Relaxed structures from a DFT study of aniline adsorbed on bare anatase TiO2(101)

They can include metastable forms and reference structures, such as a clean host or a free molecule. Learned potentials proposed many of the starting structures, and made any amorphous part.

A slab (C6H7NO96Ti48), relaxed in r2SCAN+rVV10 with the first 36 atoms held:
158
Lattice="11.3252 0 0 0 10.2475 0 0 0 34" pbc="T T F"
O 3.773 1.525 5
O 7.548 1.525 5
O 11.323 1.525 5
O 1.885 6.649 5
O 5.661 6.649 5
O 9.436 6.649 5
O 1.886 3.627 5.66
O 5.661 3.627 5.66
O 9.436 3.627 5.66
O 3.773 8.751 5.66
O 7.548 8.751 5.66
O 11.323 8.751 5.66
Ti 3.774 3.12 5.878
Ti 7.549 3.12 5.878
Ti 11.324 3.12 5.878
Ti 1.886 8.243 5.878
Ti 5.661 8.243 5.878
Ti 9.436 8.243 5.878
Ti 3.773 0.345 6.408
Ti 7.548 0.345 6.408
Ti 11.323 0.345 6.408
O 3.773 5.083 6.402
O 7.548 5.083 6.402
O 11.323 5.083 6.402
Ti 1.885 5.469 6.408
Ti 5.66 5.469 6.408
Ti 9.435 5.469 6.408
O 1.886 10.207 6.402
O 5.661 10.207 6.402
O 9.436 10.207 6.402
O 3.773 2.171 7.378
O 7.549 2.171 7.378
O 11.324 2.171 7.378
O 1.886 7.295 7.378
O 5.661 7.295 7.378
O 9.436 7.295 7.378
O 3.772 10.167 8.448
O 1.885 5.037 8.452
O 5.66 5.035 8.457
O 9.434 5.038 8.453
O 7.549 10.166 8.45
O 11.322 10.165 8.45
Ti 3.773 1.674 9.317
Ti 7.547 1.671 9.321
Ti 11.321 1.671 9.321
Ti 1.883 6.79 9.321
Ti 5.662 6.781 9.319
Ti 9.435 6.792 9.323
O 1.885 2.071 9.37
O 5.66 2.071 9.372
O 9.434 2.071 9.371
O 3.773 7.189 9.37
O 7.548 7.19 9.371
O 11.322 7.191 9.37
O 11.322 3.564 9.95
O 1.884 8.688 9.936
O 5.661 8.688 9.933
O 9.435 8.688 9.939
O 3.772 3.564 9.95
O 7.547 3.563 9.952
Ti 1.884 3.95 9.996
Ti 5.66 3.946 10.014
Ti 9.434 3.952 9.996
Ti 3.775 9.068 9.98
Ti 7.545 9.073 9.987
Ti 11.323 9.074 9.988
O 3.774 0.613 10.842
O 7.543 0.61 10.844
O 11.322 0.609 10.843
O 1.88 5.73 10.844
O 5.665 5.729 10.847
O 9.437 5.733 10.847
O 3.774 8.655 11.939
O 1.886 3.523 11.97
O 5.655 3.52 11.985
O 9.43 3.529 11.967
O 7.547 8.654 11.954
O 11.32 8.654 11.957
Ti 3.771 0.203 12.788
Ti 7.545 0.193 12.807
Ti 11.319 0.191 12.809
Ti 1.881 5.306 12.814
Ti 5.665 5.29 12.817
Ti 9.435 5.311 12.819
O 3.773 5.691 12.848
O 1.884 0.582 12.858
O 5.656 0.579 12.873
O 9.433 0.577 12.862
O 7.549 5.694 12.864
O 11.321 5.693 12.866
O 7.547 2.067 13.447
O 11.318 2.07 13.432
O 1.882 7.191 13.418
O 5.661 7.192 13.424
O 9.436 7.192 13.431
Ti 3.776 7.576 13.445
O 3.769 2.061 13.476
Ti 1.88 2.468 13.504
Ti 9.433 2.471 13.492
Ti 7.544 7.592 13.474
Ti 11.323 7.595 13.48
Ti 5.66 2.459 13.553
O 0.001 9.348 14.348
O 3.762 9.336 14.32
O 7.55 9.346 14.343
O 1.89 4.231 14.359
O 5.66 4.238 14.368
O 9.436 4.226 14.362
O 1.817 1.989 15.449
O 9.436 1.979 15.441
O 3.763 7.095 15.394
O 7.552 7.101 15.426
O 11.323 7.101 15.433
O 5.695 1.996 15.482
Ti 3.77 8.959 16.291
Ti 1.893 3.814 16.399
Ti 5.663 3.79 16.407
Ti 9.434 3.811 16.407
O 3.776 4.205 16.397
O 7.551 4.205 16.409
O 11.324 4.205 16.413
Ti 7.543 8.939 16.374
Ti 11.32 8.93 16.393
O 1.874 9.314 16.393
O 5.666 9.338 16.355
O 9.432 9.323 16.371
Ti 9.436 1.027 16.937
Ti 0 6.156 16.932
Ti 3.783 6.174 16.909
Ti 7.542 6.161 16.927
O 3.755 0.563 16.971
Ti 1.872 1.037 16.958
Ti 5.658 1.011 17.046
O 7.56 0.51 17.201
O 11.309 0.515 17.185
O 1.893 5.667 17.158
O 5.661 5.664 17.155
O 9.434 5.657 17.166
O 1.91 2.647 17.813
O 9.432 2.63 17.817
O 5.664 2.665 17.847
O 3.821 7.791 17.758
O 7.52 7.77 17.803
O 11.319 7.759 17.812
H 5.273 9.363 19.061
N 5.304 0.126 19.186
H 2.927 9.149 19.291
H 6.137 0.363 19.714
C 2.928 10.133 19.746
C 4.117 0.617 19.82
H 0.843 10.084 20.22
C 1.758 0.415 20.282
C 4.128 1.862 20.435
H 5.045 2.439 20.463
C 1.766 1.662 20.896
C 2.955 2.375 20.974
H 0.852 2.078 21.301
H 2.972 3.35 21.445

A slab (C6H7NO96Ti48), relaxed in r2SCAN+rVV10 with the first 36 atoms held:
158
Lattice="11.3252 0 0 0 10.2475 0 0 0 34" pbc="T T F"
O 3.773 1.525 5
O 7.548 1.525 5
O 11.323 1.525 5
O 1.885 6.649 5
O 5.661 6.649 5
O 9.436 6.649 5
O 1.886 3.627 5.66
O 5.661 3.627 5.66
O 9.436 3.627 5.66
O 3.773 8.751 5.66
O 7.548 8.751 5.66
O 11.323 8.751 5.66
Ti 3.774 3.12 5.878
Ti 7.549 3.12 5.878
Ti 11.324 3.12 5.878
Ti 1.886 8.243 5.878
Ti 5.661 8.243 5.878
Ti 9.436 8.243 5.878
Ti 3.773 0.345 6.408
Ti 7.548 0.345 6.408
Ti 11.323 0.345 6.408
O 3.773 5.083 6.402
O 7.548 5.083 6.402
O 11.323 5.083 6.402
Ti 1.885 5.469 6.408
Ti 5.66 5.469 6.408
Ti 9.435 5.469 6.408
O 1.886 10.207 6.402
O 5.661 10.207 6.402
O 9.436 10.207 6.402
O 3.773 2.171 7.378
O 7.549 2.171 7.378
O 11.324 2.171 7.378
O 1.886 7.295 7.378
O 5.661 7.295 7.378
O 9.436 7.295 7.378
O 3.773 10.168 8.448
O 7.549 10.165 8.45
O 1.885 5.035 8.457
O 5.66 5.037 8.453
O 9.436 5.038 8.453
O 11.321 10.166 8.45
Ti 3.772 1.674 9.317
Ti 7.548 1.671 9.321
Ti 11.323 1.671 9.321
Ti 1.882 6.78 9.319
Ti 5.662 6.79 9.321
Ti 9.435 6.792 9.323
O 1.885 2.071 9.372
O 5.66 2.071 9.37
O 9.435 2.071 9.371
O 3.772 7.189 9.37
O 7.547 7.191 9.37
O 11.322 7.19 9.371
O 1.884 8.688 9.932
O 5.66 8.688 9.936
O 9.435 8.688 9.939
O 3.772 3.564 9.951
O 7.548 3.564 9.95
O 11.323 3.564 9.953
Ti 1.884 3.947 10.015
Ti 5.66 3.95 9.997
Ti 9.435 3.952 9.996
Ti 0 9.072 9.986
Ti 3.769 9.067 9.98
Ti 7.547 9.074 9.987
O 0.001 0.61 10.844
O 3.769 0.613 10.843
O 7.546 0.609 10.842
O 1.88 5.73 10.847
O 5.664 5.73 10.844
O 9.432 5.733 10.847
O 3.768 8.655 11.939
O 1.887 3.521 11.986
O 5.657 3.524 11.97
O 9.437 3.529 11.968
O 7.548 8.654 11.957
O 11.322 8.654 11.953
Ti 3.77 0.204 12.788
Ti 7.547 0.192 12.809
Ti 11.322 0.195 12.806
Ti 1.878 5.29 12.817
Ti 5.661 5.306 12.815
Ti 9.432 5.311 12.819
O 3.77 5.692 12.848
O 1.886 0.579 12.874
O 5.658 0.583 12.858
O 9.434 0.578 12.86
O 7.546 5.693 12.866
O 11.319 5.694 12.863
O 7.549 2.071 13.434
O 11.32 2.067 13.448
O 1.881 7.193 13.424
O 5.66 7.192 13.418
O 9.432 7.193 13.43
Ti 3.766 7.577 13.446
O 3.773 2.061 13.475
Ti 5.662 2.469 13.505
Ti 9.434 2.471 13.493
Ti 7.545 7.596 13.48
Ti 11.324 7.592 13.472
Ti 1.882 2.459 13.555
O 3.78 9.336 14.321
O 7.54 9.349 14.347
O 11.314 9.346 14.341
O 1.882 4.239 14.368
O 5.651 4.232 14.36
O 9.431 4.227 14.362
O 5.719 1.989 15.45
O 9.427 1.98 15.441
O 3.778 7.095 15.395
O 7.543 7.101 15.432
O 11.313 7.101 15.424
O 1.847 1.997 15.482
Ti 3.768 8.96 16.292
O 1.873 9.339 16.348
Ti 1.877 3.79 16.407
Ti 5.646 3.816 16.402
Ti 9.431 3.812 16.407
O 3.764 4.205 16.4
O 7.542 4.206 16.414
O 11.315 4.205 16.409
Ti 7.543 8.931 16.393
Ti 11.32 8.94 16.369
O 5.665 9.316 16.391
O 9.431 9.324 16.37
Ti 9.427 1.027 16.936
Ti 0 6.163 16.927
Ti 3.757 6.176 16.91
Ti 7.541 6.157 16.932
O 3.784 0.56 16.985
Ti 1.879 1.01 17.048
Ti 5.666 1.039 16.958
O 7.554 0.515 17.187
O 11.302 0.511 17.196
O 1.879 5.665 17.155
O 5.647 5.668 17.159
O 9.432 5.658 17.166
O 5.63 2.647 17.815
O 9.434 2.631 17.817
O 1.873 2.663 17.848
O 0.021 7.773 17.8
O 3.717 7.794 17.76
O 7.545 7.76 17.812
H 2.253 9.339 19.031
N 2.193 0.099 19.174
H 4.592 9.173 19.324
H 1.342 0.304 19.686
C 3.353 0.609 19.84
C 4.559 10.154 19.787
H 6.635 10.154 20.304
C 5.704 0.461 20.351
C 3.297 1.849 20.463
H 2.365 2.402 20.476
C 5.653 1.704 20.97
C 4.446 2.388 21.029
H 6.548 2.138 21.397
H 4.396 3.358 21.507

A slab (C6H7NO96Ti48), relaxed in r2SCAN+rVV10 with the first 36 atoms held:
158
Lattice="11.3252 0 0 0 10.2475 0 0 0 34" pbc="T T F"
O 3.773 1.525 5
O 7.548 1.525 5
O 11.323 1.525 5
O 1.885 6.649 5
O 5.661 6.649 5
O 9.436 6.649 5
O 1.886 3.627 5.66
O 5.661 3.627 5.66
O 9.436 3.627 5.66
O 3.773 8.751 5.66
O 7.548 8.751 5.66
O 11.323 8.751 5.66
Ti 3.774 3.12 5.878
Ti 7.549 3.12 5.878
Ti 11.324 3.12 5.878
Ti 1.886 8.243 5.878
Ti 5.661 8.243 5.878
Ti 9.436 8.243 5.878
Ti 3.773 0.345 6.408
Ti 7.548 0.345 6.408
Ti 11.323 0.345 6.408
O 3.773 5.083 6.402
O 7.548 5.083 6.402
O 11.323 5.083 6.402
Ti 1.885 5.469 6.408
Ti 5.66 5.469 6.408
Ti 9.435 5.469 6.408
O 1.886 10.207 6.402
O 5.661 10.207 6.402
O 9.436 10.207 6.402
O 3.773 2.171 7.378
O 7.549 2.171 7.378
O 11.324 2.171 7.378
O 1.886 7.295 7.378
O 5.661 7.295 7.378
O 9.436 7.295 7.378
O 1.886 5.043 8.449
O 5.661 5.041 8.449
O 9.435 5.042 8.45
O 3.772 10.162 8.452
O 7.549 10.162 8.452
O 11.323 10.159 8.458
Ti 3.774 1.668 9.321
Ti 7.549 1.669 9.322
Ti 11.323 1.656 9.319
Ti 1.885 6.795 9.32
Ti 5.661 6.794 9.321
Ti 9.437 6.795 9.32
O 1.885 2.066 9.372
O 5.661 2.068 9.369
O 9.437 2.066 9.371
O 3.773 7.194 9.37
O 7.549 7.194 9.37
O 11.323 7.193 9.372
O 3.773 3.564 9.937
O 7.549 3.564 9.938
O 11.323 3.564 9.935
O 1.885 8.687 9.95
O 5.661 8.688 9.948
Ti 1.883 3.947 9.984
Ti 5.661 3.95 9.986
Ti 9.439 3.948 9.986
O 9.436 8.687 9.951
Ti 3.773 9.073 9.993
Ti 7.548 9.075 9.993
Ti 11.323 9.07 10.014
O 3.777 0.606 10.844
O 7.547 0.608 10.845
O 11.322 0.605 10.848
O 1.882 5.735 10.843
O 5.661 5.732 10.842
O 9.44 5.733 10.844
O 1.884 3.531 11.945
O 5.663 3.528 11.955
O 9.436 3.528 11.952
O 0 8.642 11.985
O 3.769 8.647 11.965
O 7.551 8.651 11.964
Ti 3.776 0.184 12.812
Ti 7.549 0.186 12.816
Ti 11.322 0.164 12.817
Ti 1.884 5.319 12.802
Ti 5.661 5.313 12.809
Ti 9.438 5.317 12.804
O 1.886 0.567 12.854
O 5.662 0.568 12.864
O 9.436 0.568 12.861
O 3.772 5.702 12.856
O 7.549 5.7 12.859
O 11.324 5.699 12.873
O 3.775 2.066 13.42
O 7.548 2.067 13.429
O 11.322 2.068 13.423
O 5.662 7.192 13.431
Ti 1.881 2.458 13.457
Ti 5.661 2.47 13.477
Ti 9.441 2.463 13.469
O 1.886 7.184 13.468
O 9.435 7.187 13.452
Ti 3.774 7.59 13.492
Ti 7.548 7.593 13.487
Ti 11.322 7.581 13.554
O 1.892 4.216 14.332
O 5.657 4.222 14.345
O 9.432 4.218 14.341
O 3.773 9.348 14.356
O 7.553 9.349 14.358
O -0.001 9.357 14.368
O 1.889 1.969 15.398
O 5.661 1.973 15.429
O 9.432 1.973 15.423
O 3.811 7.098 15.44
O 7.533 7.103 15.433
O 11.301 7.109 15.485
Ti 1.889 3.817 16.339
Ti 5.658 3.798 16.392
Ti 9.434 3.818 16.358
O 3.779 4.193 16.38
O 7.543 4.191 16.37
O 11.319 4.213 16.364
Ti 3.774 8.934 16.391
Ti 7.556 8.932 16.401
Ti 11.324 8.906 16.407
O 1.888 9.314 16.398
O 5.667 9.322 16.401
O 9.436 9.326 16.408
Ti 1.88 1.033 16.901
Ti 5.663 1.026 16.927
Ti 9.446 1.039 16.927
Ti 7.536 6.148 16.925
Ti 3.784 6.154 16.944
O 3.772 0.529 17.15
O 1.902 5.66 17.079
Ti 0.002 6.12 17.052
O 0.001 0.535 17.155
O 7.554 0.53 17.163
O 5.664 5.635 17.18
O 9.409 5.64 17.158
O 1.869 2.639 17.761
O 5.664 2.626 17.807
O 9.465 2.652 17.799
O 7.555 7.748 17.81
O 0.004 7.788 17.849
O 3.775 7.764 17.809
H 10.731 4.471 19.245
N 11.279 5.328 19.231
H 10.722 6.07 19.646
H 1.779 7.206 19.655
C 1.202 5.155 19.919
C 2.072 6.235 20.036
H 0.902 3.061 20.259
C 1.58 3.899 20.372
C 3.335 6.041 20.579
H 4.017 6.88 20.643
C 2.844 3.712 20.915
C 3.729 4.778 21.013
H 3.143 2.725 21.245
H 4.721 4.626 21.42

A slab (C6H7NO96Ti48), relaxed in r2SCAN+rVV10 with the first 36 atoms held:
158
Lattice="11.3252 0 0 0 10.2475 0 0 0 34" pbc="T T F"
O 3.773 1.525 5
O 7.548 1.525 5
O 11.323 1.525 5
O 1.885 6.649 5
O 5.661 6.649 5
O 9.436 6.649 5
O 1.886 3.627 5.66
O 5.661 3.627 5.66
O 9.436 3.627 5.66
O 3.773 8.751 5.66
O 7.548 8.751 5.66
O 11.323 8.751 5.66
Ti 3.774 3.12 5.878
Ti 7.549 3.12 5.878
Ti 11.324 3.12 5.878
Ti 1.886 8.243 5.878
Ti 5.661 8.243 5.878
Ti 9.436 8.243 5.878
Ti 3.773 0.345 6.408
Ti 7.548 0.345 6.408
Ti 11.323 0.345 6.408
O 3.773 5.083 6.402
O 7.548 5.083 6.402
O 11.323 5.083 6.402
Ti 1.885 5.469 6.408
Ti 5.66 5.469 6.408
Ti 9.435 5.469 6.408
O 1.886 10.207 6.402
O 5.661 10.207 6.402
O 9.436 10.207 6.402
O 3.773 2.171 7.378
O 7.549 2.171 7.378
O 11.324 2.171 7.378
O 1.886 7.295 7.378
O 5.661 7.295 7.378
O 9.436 7.295 7.378
O 3.773 10.165 8.45
O 1.885 5.037 8.454
O 5.66 5.039 8.452
O 9.435 5.039 8.452
O 7.548 10.164 8.45
O 11.322 10.164 8.451
Ti 3.773 1.67 9.32
Ti 7.547 1.67 9.321
Ti 11.322 1.669 9.321
Ti 1.884 6.786 9.318
Ti 5.66 6.792 9.322
Ti 9.435 6.792 9.322
O 1.885 2.069 9.37
O 5.661 2.071 9.369
O 9.435 2.07 9.37
O 3.771 7.191 9.372
O 7.547 7.192 9.371
O 11.323 7.191 9.372
O 3.773 3.564 9.947
O 7.547 3.564 9.948
O 11.322 3.564 9.947
O 1.884 8.688 9.94
O 5.66 8.688 9.939
O 9.435 8.688 9.94
Ti 1.885 3.943 10.001
Ti 5.66 3.951 9.993
Ti 9.435 3.951 9.992
Ti -0.001 9.074 9.991
Ti 3.771 9.073 9.988
Ti 7.548 9.074 9.989
O 3.772 0.612 10.843
O 7.547 0.609 10.843
O 11.323 0.61 10.844
O 1.882 5.726 10.846
O 5.661 5.731 10.845
O 9.435 5.732 10.845
O 1.885 3.515 11.973
O 5.655 3.525 11.966
O 9.438 3.526 11.963
O 3.773 8.657 11.95
O 7.547 8.653 11.957
O 11.318 8.655 11.958
Ti 3.772 0.193 12.808
Ti 7.547 0.189 12.811
Ti 11.321 0.191 12.813
Ti 1.881 5.299 12.802
Ti 5.66 5.309 12.814
Ti 9.433 5.31 12.814
O 1.884 0.578 12.861
O 5.659 0.578 12.86
O 9.434 0.577 12.859
O 3.77 5.693 12.855
O 7.546 5.696 12.861
O 11.321 5.692 12.866
O 7.547 2.068 13.437
O 1.881 7.191 13.416
O 5.659 7.192 13.427
O 9.434 7.191 13.433
O 3.772 2.062 13.464
O 11.321 2.065 13.454
Ti 1.883 2.455 13.525
Ti 5.66 2.469 13.494
Ti 9.433 2.47 13.489
Ti -0.001 7.592 13.479
Ti 3.767 7.587 13.466
Ti 7.546 7.593 13.481
O 0 9.349 14.349
O 3.768 9.346 14.34
O 7.546 9.348 14.348
O 1.888 4.223 14.352
O 5.66 4.226 14.357
O 9.426 4.224 14.354
O 5.685 1.979 15.446
O 9.424 1.977 15.438
O 0.001 7.107 15.425
O 3.759 7.1 15.4
O 7.544 7.1 15.429
O 1.869 1.965 15.478
Ti 1.875 3.815 16.364
Ti 5.658 3.804 16.398
Ti 9.433 3.808 16.397
O 3.774 4.193 16.388
O 7.545 4.195 16.401
O 11.313 4.212 16.375
Ti 0 8.943 16.389
Ti 3.767 8.944 16.364
Ti 7.546 8.932 16.393
O 1.88 9.338 16.401
O 5.663 9.33 16.375
O 9.432 9.327 16.377
Ti 5.66 1.024 16.944
Ti 9.429 1.03 16.939
Ti 3.77 6.157 16.9
Ti 7.545 6.154 16.928
Ti 11.32 6.161 16.923
Ti 1.883 1.033 17.039
O 3.778 0.54 17.114
O 1.884 5.663 17.144
O 7.548 0.518 17.182
O 11.308 0.525 17.181
O 5.658 5.647 17.152
O 9.431 5.653 17.156
O 5.65 2.633 17.824
O 9.442 2.636 17.811
O 1.863 2.709 17.808
O 3.802 7.754 17.762
O 7.543 7.756 17.803
O 11.309 7.761 17.799
H 2.843 3.094 19.613
H 1.107 1.44 19.766
H 0.616 9.266 19.799
C 1.914 0.726 19.881
H 4.453 2.778 19.931
C 1.63 9.608 19.966
C 3.222 1.196 20.125
N 3.496 2.543 20.152
H 2.403 7.637 20.302
C 2.626 8.694 20.258
C 4.229 0.254 20.393
C 3.927 9.153 20.465
H 5.239 0.602 20.584
H 4.721 8.446 20.674
